Relaxed structures from a DFT study of the (338)[1-10] symmetric tilt grain boundary in C11b WSi2

They can include metastable forms and reference structures, such as a clean host or a free molecule. Learned potentials proposed many of the starting structures, and made any amorphous part.

One form of the boundary (84 Si and 42 W atoms), relaxed in r2SCAN:
126
Lattice="4.5419 0 0 -2.2709 14.8167 0 0 0 26.1163" pbc="T T T"
W 2.271 10.365 0.129
Si 0 13.808 0.368
Si 0 2.386 0.635
W 2.271 5.841 0.757
Si 0 9.335 0.932
Si 2.271 12.798 1.206
W 2.271 1.374 1.441
Si 0 4.832 1.602
Si 2.271 8.28 1.734
W 0 11.752 1.959
Si 0 0.371 2.238
Si 2.271 3.757 2.371
W 0 7.262 2.496
Si 2.271 10.7 2.636
Si 0 14.136 3.054
W 0 2.723 3.304
Si 2.271 6.216 3.316
Si 0 9.687 3.514
W 2.271 13.12 3.766
Si 0 5.184 4.136
Si 2.271 1.752 4.227
W 2.271 8.601 4.254
W 2.271 4.207 4.844
Si 0 12.22 4.783
Si 0 0.617 4.907
Si 0 7.608 4.958
Si 2.271 10.948 4.999
Si 0 3.422 6.107
Si 2.271 6.63 6.107
W 0 9.951 6.107
W 0 14.502 6.107
Si 2.271 10.948 7.215
Si 0 0.617 7.307
Si 0 7.608 7.256
W 2.271 4.207 7.37
Si 0 12.22 7.431
Si 2.271 1.752 7.987
W 2.271 8.601 7.96
Si 0 5.184 8.078
W 2.271 13.12 8.448
Si 0 9.687 8.7
W 0 2.723 8.91
Si 2.271 6.216 8.897
Si 0 14.136 9.16
Si 2.271 10.7 9.578
W 0 7.262 9.718
Si 2.271 3.757 9.843
Si 0 0.371 9.976
W 0 11.752 10.255
Si 2.271 8.28 10.48
Si 0 4.832 10.612
W 2.271 1.374 10.773
Si 2.271 12.798 11.008
Si 0 9.335 11.282
W 2.271 5.841 11.457
Si 0 2.386 11.579
Si 0 13.808 11.846
W 2.271 10.365 12.085
Si 0 6.869 12.25
Si 2.271 3.411 12.438
W 0 0 12.636
Si 0 11.405 12.834
Si 2.271 7.947 13.022
W 0 4.452 13.187
Si 2.271 1.009 13.427
Si 2.271 12.43 13.693
W 0 8.976 13.815
Si 2.271 5.482 13.99
Si 0 2.019 14.264
W 0 13.443 14.5
Si 2.271 9.984 14.66
Si 0 6.537 14.792
W 2.271 3.065 15.017
Si 2.271 14.446 15.296
Si 0 11.06 15.429
W 2.271 7.555 15.554
Si 0 4.117 15.694
Si 2.271 0.681 16.112
Si 0 8.601 16.375
W 2.271 12.094 16.362
Si 2.271 5.13 16.572
W 0 1.697 16.824
Si 2.271 9.632 17.194
W 0 6.216 17.312
Si 0 13.065 17.285
Si 2.271 2.597 17.841
W 0 10.61 17.902
Si 2.271 7.208 18.016
Si 2.271 14.2 17.965
Si 0 3.868 18.057
W 2.271 0.315 19.165
W 2.271 4.866 19.165
Si 0 8.186 19.165
Si 2.271 11.394 19.165
Si 0 3.868 20.273
Si 2.271 7.208 20.315
W 0 10.61 20.428
Si 2.271 14.2 20.365
Si 2.271 2.597 20.489
W 0 6.216 21.018
Si 0 13.065 21.045
Si 2.271 9.632 21.136
W 0 1.697 21.506
Si 2.271 5.13 21.758
Si 0 8.601 21.956
W 2.271 12.094 21.968
Si 2.271 0.681 22.218
Si 0 4.117 22.636
W 2.271 7.555 22.776
Si 0 11.06 22.901
Si 2.271 14.446 23.034
W 2.271 3.065 23.314
Si 0 6.537 23.538
Si 2.271 9.984 23.671
W 0 13.443 23.831
Si 0 2.019 24.066
Si 2.271 5.482 24.34
W 0 8.976 24.515
Si 2.271 12.43 24.637
Si 2.271 1.009 24.904
W 0 4.452 25.143
Si 2.271 7.947 25.308
Si 0 11.405 25.496
W 0 0 25.694
Si 2.271 3.411 25.893
Si 0 6.869 26.08

One form of the boundary (84 Si and 42 W atoms), relaxed in r2SCAN:
126
Lattice="4.5419 0 0 -2.2709 14.8167 0 0 0 25.8985" pbc="T T T"
Si -0.748 12.122 0.011
Si 3.778 0.747 0.183
W 1.522 4.219 0.389
Si -0.727 7.657 0.603
Si 1.535 11.064 0.823
W -0.765 14.531 0.969
Si 3.783 3.195 1.168
Si 1.546 6.64 1.437
W -0.725 10.062 1.622
Si 1.51 13.503 1.795
Si 1.484 2.145 1.925
W -0.741 5.598 2.195
Si 1.571 9.048 2.469
Si -0.749 12.45 2.635
W 3.765 1.094 2.733
Si 1.51 4.597 3.003
Si -0.659 8.046 3.254
W 1.532 11.459 3.431
Si 1.474 0.054 3.498
Si 3.692 3.522 3.734
W 1.623 6.981 4.016
W 1.391 2.476 4.444
Si -0.709 10.414 4.364
Si 1.518 13.907 4.379
Si -0.585 6.018 4.673
Si 3.644 1.652 5.25
Si 1.615 9.327 5.248
W -0.73 12.872 5.249
Si 1.15 4.635 5.81
Si 1.744 0.466 5.892
W -0.616 8.313 5.863
Si 1.588 11.794 5.908
W 3.04 5.77 6.891
Si 0.631 2.337 7.003
Si 0.856 13.823 7.272
Si 0.827 6.86 7.447
W 2.932 10.312 7.357
Si 3.026 3.41 7.754
Si 0.639 11.229 8.138
W -1.456 14.751 8.078
Si 2.953 7.899 8.275
W 0.737 4.424 8.545
Si 3.078 1.008 8.759
Si -1.524 12.34 8.947
W 0.746 8.911 9.13
Si 3.01 5.458 9.381
Si 0.784 2.012 9.596
W 0.749 13.361 9.759
Si 2.994 9.932 9.911
Si 0.729 6.519 10.113
W 3.027 3.055 10.366
Si -1.511 14.394 10.585
Si 0.754 10.958 10.735
W 3.003 7.516 10.953
Si 0.749 4.089 11.15
Si 3.029 0.645 11.347
W -1.516 11.987 11.555
Si 0.729 8.542 11.706
Si 3.006 5.121 11.983
W 0.753 1.675 12.169
Si 0.757 13.006 12.328
Si 3.016 9.576 12.538
W 0.731 6.14 12.76
Si 3.019 2.695 12.96
Si -1.507 14.07 13.132
W 0.749 10.597 13.338
Si 2.998 7.159 13.552
Si 0.736 3.753 13.773
W 3.036 0.286 13.918
Si -1.512 11.622 14.117
Si 0.725 8.177 14.387
W 2.995 4.754 14.572
Si 0.761 1.314 14.744
Si 0.786 12.672 14.874
W 3.012 9.219 15.144
Si 0.7 5.769 15.418
Si 3.02 2.366 15.584
W -1.494 13.723 15.682
Si 0.761 10.22 15.952
Si 2.93 6.77 16.203
W 0.739 3.358 16.38
Si 0.797 14.763 16.447
Si -1.421 11.295 16.684
W 0.648 7.835 16.965
Si 0.753 0.91 17.328
Si 2.98 4.403 17.313
W 0.88 12.341 17.393
Si 2.856 8.799 17.622
W 3.001 1.944 18.199
Si 0.656 5.489 18.197
Si -1.373 13.164 18.199
W 2.887 6.504 18.812
Si 1.121 10.182 18.759
Si 0.527 14.351 18.841
Si 0.683 3.023 18.857
W -0.769 9.047 19.841
Si 1.64 12.48 19.952
Si 1.415 0.994 20.221
W -0.661 4.505 20.306
Si 1.444 7.957 20.396
Si -0.755 11.407 20.703
W 3.727 0.066 21.027
Si 1.632 3.588 21.087
Si -0.682 6.918 21.225
W 1.534 10.393 21.494
Si -0.807 13.809 21.708
Si 3.795 2.476 21.897
W 1.525 5.906 22.079
Si -0.739 9.359 22.33
Si 1.487 12.805 22.546
W 1.522 1.456 22.709
Si -0.723 4.885 22.86
Si 1.542 8.298 23.062
W -0.756 11.761 23.315
Si 3.782 0.423 23.535
Si 1.517 3.859 23.684
W -0.732 7.3 23.902
Si 1.522 10.728 24.099
Si -0.758 14.172 24.297
W 3.787 2.83 24.504
Si 1.542 6.275 24.655
Si -0.735 9.696 24.932
W 1.517 13.142 25.118
Si 1.514 1.811 25.277
Si -0.745 5.24 25.487
W 1.54 8.677 25.71

One form of the boundary (168 Si and 84 W atoms), relaxed in r2SCAN:
252
Lattice="9.0838 0 0 2.2709 14.8167 0 0 0 25.916" pbc="T T T"
Si 4.886 4.714 0.029
Si 9.431 4.715 0.013
Si 2.602 8.156 0.177
Si 7.144 8.152 0.171
W 4.879 11.628 0.376
W 9.43 11.626 0.378
Si 0.364 0.245 0.603
Si 4.903 0.247 0.596
Si 7.172 3.648 0.815
Si 2.628 3.659 0.832
W 4.86 7.116 0.974
W 9.423 7.118 0.972
Si 7.15 10.572 1.065
Si 2.598 10.6 1.17
Si 4.904 14.045 1.432
Si 9.45 14.039 1.43
W 4.912 2.65 1.624
W 9.453 2.653 1.622
Si 7.159 6.071 1.74
Si 2.602 6.096 1.787
Si 4.848 9.542 1.914
Si 9.392 9.539 1.918
W 2.612 12.994 2.197
W 7.16 12.991 2.172
Si 2.664 1.644 2.471
Si 7.211 1.628 2.462
Si 4.883 5.048 2.642
Si 9.431 5.053 2.637
W 2.577 8.505 2.742
W 7.121 8.491 2.656
Si 4.86 12.006 3.005
Si 9.4 11.994 3.011
Si 4.979 0.651 3.248
Si 0.441 0.657 3.257
W 7.171 4.039 3.422
W 2.637 4.059 3.442
Si 7.049 10.827 3.472
Si 4.831 7.494 3.553
Si 9.406 7.492 3.554
Si 2.489 10.898 3.761
W 4.992 14.391 4.012
W 9.535 14.385 4.02
Si 7.055 6.425 4.221
Si 4.938 3.027 4.397
Si 9.479 3.048 4.416
Si 2.613 6.495 4.354
W 4.736 9.892 4.452
W 9.21 9.899 4.49
Si 7.315 13.456 4.639
Si 2.773 13.443 4.656
Si 2.723 1.945 5.245
Si 7.268 1.915 5.247
W 9.449 5.486 5.229
W 4.905 5.477 5.268
Si 2.327 8.97 5.292
Si 8.149 7.888 5.7
Si 6.84 10.522 5.752
Si 4.456 12.073 5.809
Si 9.112 12.103 5.825
W 0.513 0.907 5.857
W 5.046 0.901 5.863
Si 7.258 4.38 5.906
Si 2.656 4.459 5.943
Si 5.545 7.988 5.85
Si 2.02 6.965 6.738
W 6.472 13.104 6.859
W 11.021 13.184 6.902
Si 4.043 9.695 6.952
Si 9.118 9.701 7.039
W 4.072 2.921 7.329
Si 6.533 6.314 7.311
W 8.625 2.898 7.351
Si 4.266 14.284 7.423
Si 8.785 14.271 7.449
Si 1.987 10.849 7.81
W 8.798 7.348 8.034
W 4.279 7.371 8.025
Si 6.518 10.817 7.957
Si 6.33 3.809 8.137
Si 1.792 3.827 8.154
Si 4.118 0.481 8.268
Si 8.658 0.491 8.28
W 4.221 11.817 8.542
W 8.751 11.833 8.594
Si 1.975 8.36 8.809
Si 6.53 8.385 8.782
Si 4.133 4.973 8.887
Si 8.776 4.954 8.918
W 1.916 1.496 9.122
W 6.451 1.498 9.13
Si 6.484 12.886 9.39
Si 11.012 12.872 9.393
Si 4.241 9.421 9.583
Si 8.767 9.42 9.603
W 1.915 5.967 9.794
W 6.468 5.958 9.757
Si 4.164 2.539 9.885
Si 8.704 2.532 9.904
Si 4.182 13.922 10.12
Si 8.725 13.926 10.127
W 1.947 10.464 10.381
W 6.487 10.452 10.413
Si 4.198 6.997 10.545
Si 8.742 6.989 10.573
Si 1.924 3.552 10.739
Si 6.466 3.554 10.73
W 4.178 0.111 10.948
W 8.727 0.109 10.956
Si 4.203 11.495 11.16
Si 8.749 11.496 11.174
Si 1.934 8.047 11.363
Si 6.475 8.046 11.363
W 4.207 4.584 11.522
W 8.734 4.578 11.552
Si 1.907 1.137 11.706
Si 6.449 1.136 11.707
Si 6.459 12.533 11.997
Si 11.001 12.53 11.996
W 4.206 9.087 12.165
W 8.743 9.087 12.177
Si 1.93 5.619 12.295
Si 6.477 5.603 12.325
Si 4.194 2.172 12.521
Si 8.736 2.174 12.536
W 4.182 13.553 12.767
W 8.727 13.553 12.772
Si 1.923 10.102 12.971
Si 6.469 10.103 12.987
Si 4.21 6.665 13.129
Si 8.753 6.661 13.135
W 1.924 3.191 13.336
W 6.476 3.189 13.334
Si 6.452 14.57 13.554
Si 10.991 14.572 13.561
Si 4.183 11.169 13.773
Si 8.726 11.158 13.79
W 1.932 7.698 13.93
W 6.495 7.701 13.932
Si 4.205 4.244 14.023
Si 8.757 4.216 14.128
Si 1.905 0.778 14.388
Si 6.45 0.772 14.391
W 1.901 12.164 14.58
W 6.442 12.167 14.582
Si 4.196 8.746 14.698
Si 8.753 8.721 14.745
Si 1.963 5.278 14.876
Si 6.507 5.275 14.872
W 4.195 1.825 15.13
W 8.742 1.823 15.155
Si 4.144 13.189 15.42
Si 8.69 13.173 15.429
W 4.234 6.326 15.614
Si 1.924 9.763 15.595
Si 6.472 9.769 15.6
W 8.778 6.311 15.7
Si 1.954 2.822 15.969
Si 6.494 2.81 15.963
Si 6.376 14.166 16.206
Si 10.914 14.159 16.215
Si 4.305 3.99 16.43
W 4.184 10.777 16.38
W 8.718 10.758 16.4
Si 1.948 7.324 16.512
Si 6.524 7.323 16.511
Si 8.866 3.919 16.719
W 1.82 0.431 16.978
W 6.363 0.425 16.97
Si 4.299 8.392 17.179
Si 8.741 8.321 17.312
W 2.145 4.918 17.448
W 6.619 4.924 17.41
Si 1.875 11.768 17.374
Si 6.417 11.79 17.355
Si 4.04 1.36 17.597
Si 8.582 1.374 17.614
W 1.906 9.331 18.187
W 6.449 9.339 18.226
Si 4.087 12.902 18.205
Si 8.631 12.872 18.203
Si 9.028 5.847 18.25
Si 4.515 4.295 18.71
Si 3.205 6.929 18.658
Si 2.243 2.714 18.783
Si 6.899 2.743 18.767
Si 5.809 6.829 18.808
W 6.308 13.916 18.821
W 10.842 13.91 18.815
Si 4.097 10.436 18.864
Si 8.699 10.358 18.901
Si 9.335 7.852 19.696
W 4.883 1.712 19.817
W 0.334 1.632 19.86
Si 7.312 5.122 19.91
Si 2.237 5.116 19.997
Si 4.822 8.503 20.269
W 2.729 11.919 20.309
W 7.283 11.895 20.287
Si 2.57 0.546 20.407
Si 7.089 0.533 20.381
Si 9.368 3.968 20.768
Si 4.837 4 20.915
W 7.076 7.446 20.983
W 2.557 7.469 20.992
Si 5.025 11.007 21.095
Si 9.563 10.99 21.112
Si 2.697 14.326 21.238
Si 7.236 14.336 21.226
W 7.134 3 21.5
W 2.603 2.983 21.552
Si 4.825 6.432 21.74
Si 9.38 6.457 21.767
Si 7.222 9.844 21.845
Si 2.579 9.863 21.876
W 4.903 13.318 22.088
W 9.438 13.321 22.08
Si 4.871 1.93 22.348
Si 0.343 1.945 22.351
Si 7.114 5.395 22.541
Si 2.588 5.396 22.561
W 4.887 8.859 22.715
W 9.44 8.849 22.752
Si 7.191 12.278 22.843
Si 2.65 12.285 22.862
Si 2.629 0.89 23.085
Si 7.173 0.895 23.078
W 9.407 4.353 23.339
W 4.868 4.365 23.371
Si 2.613 7.827 23.531
Si 7.157 7.819 23.503
Si 4.889 11.263 23.688
Si 9.431 11.265 23.697
W 2.628 14.708 23.914
W 7.177 14.706 23.906
Si 2.605 3.321 24.132
Si 7.152 3.322 24.118
Si 4.88 6.771 24.321
Si 9.421 6.769 24.321
W 2.621 10.238 24.51
W 7.148 10.233 24.48
Si 4.905 13.681 24.665
Si 9.448 13.68 24.664
Si 0.354 2.287 24.954
Si 4.896 2.284 24.955
W 2.612 5.73 25.135
W 7.149 5.729 25.123
Si 4.878 9.214 25.283
Si 9.424 9.197 25.253
Si 2.618 12.642 25.494
Si 7.161 12.645 25.479
W 2.627 1.264 25.73
W 7.172 1.263 25.725

One form of the boundary (84 Si and 42 W atoms), relaxed in r2SCAN:
126
Lattice="4.5419 0 0 -2.2709 14.8167 0 0 0 25.9572" pbc="T T T"
W 1.135 11.863 0.012
Si 1.135 0.534 0.261
Si 3.406 3.971 0.468
W 1.135 7.408 0.636
Si -1.135 10.846 0.804
Si 1.135 14.282 1.011
W 1.135 2.953 1.26
Si 3.406 6.398 1.441
Si 1.135 9.821 1.657
W -1.135 13.26 1.8
Si 3.406 1.918 2.029
Si 1.135 5.336 2.238
W -1.135 8.782 2.464
Si 1.135 12.249 2.608
Si 1.135 0.868 2.823
W 3.406 4.336 3.073
Si 1.135 7.784 3.247
Si -1.135 11.188 3.381
W 1.135 14.662 3.547
Si 1.135 3.315 3.902
Si 3.406 6.733 4.077
W 1.135 10.153 4.225
Si -1.135 13.636 4.404
Si 3.406 2.246 4.621
W 1.135 5.777 4.81
Si -1.135 9.163 5.15
Si 1.135 12.544 5.162
W 1.135 1.152 5.445
Si 3.406 4.621 5.734
Si 1.135 8.216 5.949
W -1.135 11.569 5.866
Si 3.406 0.106 5.997
W 3.406 2.413 7.125
Si 1.135 3.214 7.125
Si 1.135 5.651 7.125
W 3.406 7.025 7.125
Si 1.135 10.677 7.125
Si -1.135 13.917 7.125
Si 3.406 0.106 8.253
Si 1.135 8.216 8.301
W -1.135 11.569 8.384
Si 3.406 4.621 8.517
W 1.135 1.152 8.805
Si -1.135 9.163 9.101
Si 1.135 12.544 9.088
W 1.135 5.777 9.441
Si 3.406 2.246 9.629
Si -1.135 13.636 9.846
W 1.135 10.153 10.025
Si 3.406 6.733 10.174
Si 1.135 3.315 10.348
W 1.135 14.662 10.704
Si -1.135 11.188 10.87
Si 1.135 7.784 11.003
W 3.406 4.336 11.178
Si 1.135 0.868 11.427
Si 1.135 12.249 11.643
W -1.135 8.782 11.787
Si 1.135 5.336 12.012
Si 3.406 1.918 12.221
W -1.135 13.26 12.45
Si 1.135 9.821 12.594
Si 3.406 6.398 12.809
W 1.135 2.953 12.99
Si 1.135 14.282 13.239
Si -1.135 10.846 13.447
W 1.135 7.408 13.615
Si 3.406 3.971 13.782
Si 1.135 0.534 13.99
W 1.135 11.863 14.239
Si -1.135 8.419 14.42
Si 1.135 4.996 14.636
W 3.406 1.556 14.779
Si -1.135 12.899 15.008
Si 1.135 9.481 15.217
W 3.406 6.035 15.443
Si 1.135 2.568 15.586
Si 1.135 13.949 15.802
W -1.135 10.481 16.051
Si 1.135 7.033 16.226
Si 3.406 3.629 16.359
W 1.135 0.155 16.525
Si 1.135 11.502 16.881
Si -1.135 8.084 17.055
W 1.135 4.663 17.204
Si 3.406 1.181 17.383
Si -1.135 12.571 17.6
W 1.135 9.04 17.788
Si 1.135 2.273 18.141
Si 3.406 5.653 18.129
W 1.135 13.664 18.424
Si -1.135 10.196 18.712
W 3.406 3.248 18.845
Si 1.135 6.6 18.928
Si -1.135 14.711 18.976
Si 3.406 0.899 20.104
Si 1.135 4.139 20.104
W -1.135 7.792 20.104
Si 1.135 9.166 20.104
Si 1.135 11.603 20.104
W -1.135 12.403 20.104
Si -1.135 14.711 21.232
Si 1.135 6.6 21.28
W 3.406 3.248 21.363
Si -1.135 10.196 21.495
W 1.135 13.664 21.784
Si 1.135 2.273 22.067
Si 3.406 5.653 22.079
W 1.135 9.04 22.419
Si -1.135 12.571 22.608
Si 3.406 1.181 22.825
W 1.135 4.663 23.004
Si -1.135 8.084 23.152
Si 1.135 11.502 23.327
W 1.135 0.155 23.682
Si 3.406 3.629 23.849
Si 1.135 7.033 23.982
W -1.135 10.481 24.157
Si 1.135 13.949 24.406
Si 1.135 2.568 24.621
W 3.406 6.035 24.765
Si 1.135 9.481 24.991
Si -1.135 12.899 25.2
W 3.406 1.556 25.429
Si 1.135 4.996 25.572
Si -1.135 8.419 25.788

The cleaved cell (168 Si and 84 W atoms), relaxed in r2SCAN:
252
Lattice="9.0838 0 0 2.2709 14.8167 0 0 0 38.916" pbc="T T F"
Si 4.19 12.818 6.414
Si 8.74 12.206 6.579
Si 6.458 2.262 7.006
Si 8.958 9.838 7.459
W 6.467 13.197 7.462
W 10.988 13.201 7.474
Si 1.912 6.521 7.72
Si 6.456 6.719 7.674
Si 4.47 9.666 7.737
W 8.734 14.6 7.719
W 4.232 2.812 8.055
W 8.685 2.804 8.056
Si 4.194 14.281 8.202
Si 1.901 10.864 8.315
Si 6.527 10.869 8.289
W 4.175 7.367 8.543
W 8.719 7.388 8.547
Si 1.917 3.857 8.596
Si 6.46 3.886 8.777
Si 4.183 0.441 8.921
Si 8.742 0.436 8.927
W 4.182 11.815 9.144
Si 1.903 8.441 9.221
W 8.73 11.878 9.206
Si 8.764 4.973 9.31
Si 6.478 8.46 9.287
Si 4.159 4.944 9.375
W 6.464 1.48 9.743
W 1.919 1.493 9.787
Si 6.46 12.882 9.932
Si 10.995 12.882 9.939
Si 8.735 9.454 10.078
Si 4.164 9.423 10.161
W 1.921 5.99 10.305
W 6.453 5.988 10.289
Si 4.168 2.547 10.511
Si 8.758 2.556 10.513
Si 4.184 13.903 10.749
Si 8.727 13.934 10.662
W 1.918 10.482 10.928
W 6.449 10.488 10.93
Si 8.73 7.015 11.05
Si 4.187 7.012 11.063
Si 1.918 3.607 11.249
Si 6.471 3.593 11.312
W 4.194 0.134 11.543
W 8.716 0.132 11.547
Si 4.177 11.511 11.721
Si 8.719 11.509 11.731
Si 1.908 8.062 11.871
Si 6.464 8.063 11.883
W 4.202 4.602 12.088
W 8.733 4.603 12.111
Si 6.459 1.135 12.345
Si 1.913 1.163 12.31
Si 6.448 12.543 12.556
Si 10.983 12.54 12.56
W 4.187 9.101 12.71
W 8.727 9.102 12.708
Si 6.473 5.644 12.848
Si 1.924 5.638 12.851
Si 4.19 2.199 13.108
Si 8.738 2.205 13.119
W 4.172 13.572 13.348
W 8.717 13.568 13.35
Si 1.902 10.116 13.515
Si 6.455 10.119 13.514
Si 4.202 6.689 13.674
Si 8.744 6.69 13.667
W 1.923 3.217 13.907
W 6.474 3.214 13.903
Si 6.444 14.582 14.142
Si 10.985 14.586 14.148
Si 4.17 11.183 14.332
Si 8.714 11.169 14.345
W 1.921 7.727 14.475
W 6.484 7.725 14.477
Si 4.201 4.276 14.582
Si 8.753 4.252 14.679
Si 1.899 0.8 14.967
Si 6.444 0.795 14.969
W 1.889 12.181 15.143
W 6.431 12.183 15.142
Si 4.186 8.768 15.246
Si 8.743 8.744 15.285
Si 1.956 5.308 15.432
Si 6.502 5.307 15.422
W 4.189 1.85 15.704
W 8.737 1.848 15.725
Si 4.133 13.204 15.992
Si 8.68 13.189 15.996
Si 1.913 9.782 16.149
Si 6.462 9.789 16.149
W 8.769 6.338 16.25
W 4.226 6.353 16.165
Si 6.489 2.837 16.534
Si 1.949 2.853 16.533
Si 6.367 14.184 16.774
Si 10.904 14.179 16.783
W 4.175 10.796 16.939
Si 4.301 4.022 16.991
W 8.708 10.777 16.958
Si 1.941 7.35 17.06
Si 6.515 7.348 17.06
Si 8.859 3.951 17.275
W 6.352 0.445 17.541
W 1.81 0.453 17.548
Si 4.29 8.415 17.733
Si 8.733 8.345 17.864
Si 1.865 11.785 17.94
Si 6.407 11.807 17.918
W 2.138 4.947 18.006
W 6.613 4.954 17.967
Si 4.029 1.383 18.163
Si 8.571 1.395 18.177
W 1.897 9.351 18.744
Si 9.018 5.877 18.802
W 6.441 9.358 18.782
Si 4.078 12.919 18.771
Si 8.622 12.888 18.767
Si 3.196 6.959 19.218
Si 2.234 2.746 19.348
Si 6.891 2.774 19.33
Si 4.506 4.331 19.27
Si 5.801 6.861 19.365
Si 4.089 10.452 19.425
W 6.3 13.936 19.385
W 10.833 13.931 19.379
Si 8.689 10.372 19.463
Si 9.322 7.875 20.253
W 0.323 1.657 20.415
W 4.874 1.736 20.377
Si 7.298 5.156 20.47
Si 2.224 5.149 20.554
Si 4.817 8.531 20.839
Si 7.077 0.555 20.937
W 2.721 11.933 20.871
W 7.273 11.911 20.852
Si 2.559 0.568 20.963
Si 9.357 3.998 21.322
Si 4.829 4.029 21.471
W 2.55 7.499 21.557
W 7.07 7.476 21.553
Si 5.018 11.024 21.661
Si 9.555 11.003 21.673
Si 2.69 14.344 21.794
Si 7.229 14.355 21.787
W 2.592 3.009 22.099
W 7.125 3.028 22.051
Si 4.817 6.465 22.308
Si 9.37 6.492 22.331
Si 7.217 9.87 22.431
Si 2.575 9.887 22.452
W 4.898 13.335 22.647
W 9.43 13.336 22.633
Si 0.333 1.97 22.9
Si 4.861 1.956 22.903
Si 2.577 5.429 23.117
Si 7.104 5.431 23.108
W 4.885 8.888 23.29
W 9.435 8.877 23.329
Si 2.647 12.3 23.424
Si 7.186 12.293 23.413
Si 2.619 0.91 23.631
Si 7.16 0.914 23.622
W 4.856 4.396 23.925
W 9.396 4.383 23.888
Si 2.608 7.856 24.102
Si 7.153 7.854 24.087
Si 4.89 11.282 24.266
Si 9.43 11.28 24.26
W 2.617 14.725 24.454
W 7.165 14.724 24.458
Si 2.593 3.349 24.676
Si 7.135 3.354 24.672
Si 4.873 6.807 24.889
Si 9.414 6.801 24.89
W 2.625 10.261 25.084
W 7.15 10.257 25.083
Si 4.899 13.692 25.217
Si 9.435 13.692 25.207
Si 4.873 2.301 25.496
Si 9.415 2.309 25.475
W 2.606 5.767 25.689
W 7.133 5.764 25.691
Si 9.426 9.22 25.845
Si 4.886 9.238 25.881
Si 2.617 12.653 26.06
Si 7.157 12.66 26.054
W 7.148 1.284 26.249
W 2.605 1.286 26.256
Si 4.876 4.74 26.494
Si 9.41 4.747 26.472
Si 2.612 8.186 26.682
Si 7.155 8.183 26.711
W 9.432 11.63 26.848
W 4.881 11.637 26.875
Si 0.343 0.246 27.023
Si 4.869 0.264 27.083
Si 2.601 3.688 27.26
Si 7.14 3.697 27.295
W 4.893 7.155 27.468
W 9.412 7.158 27.459
Si 7.149 10.605 27.649
Si 2.619 10.616 27.689
Si 4.878 14.042 27.888
Si 9.413 14.039 27.868
W 9.408 2.657 28.031
W 4.885 2.667 28.1
Si 2.606 6.14 28.283
Si 7.16 6.118 28.281
Si 4.897 9.587 28.486
Si 9.421 9.575 28.48
W 7.153 13.004 28.622
W 2.592 13.024 28.662
Si 7.122 1.619 28.835
Si 2.612 1.653 28.874
Si 4.865 5.079 29.083
Si 9.438 5.07 29.072
W 2.598 8.546 29.245
W 7.168 8.515 29.331
Si 9.414 11.958 29.408
Si 0.303 0.626 29.579
Si 4.887 12.029 29.582
Si 4.866 0.636 29.835
W 2.613 4.06 29.775
W 7.169 3.997 29.855
Si 4.784 7.507 30.024
Si 9.519 7.48 30.012
Si 7.142 10.927 30.195
Si 2.649 11.001 30.374
W 9.39 14.348 30.445
W 4.841 14.441 30.426
Si 4.862 3.074 30.768
Si 9.479 3.091 30.762
Si 7.17 6.259 30.819
Si 2.622 6.506 30.955
W 4.899 9.871 30.977
W 9.425 9.929 31.005
Si 7.033 13.357 31.235
Si 7.367 1.876 31.342
Si 2.574 13.353 31.274
Si 2.686 2.037 31.492
W 4.828 5.479 31.534
W 9.502 5.477 31.55
Si 2.624 9.094 31.814
Si 9.308 12.243 31.863
W 0.512 0.9 31.978
Si 5.926 7.868 32.144
Si 8.436 7.868 32.157
Si 2.614 4.4 32.372
Si 7.058 11.145 32.502
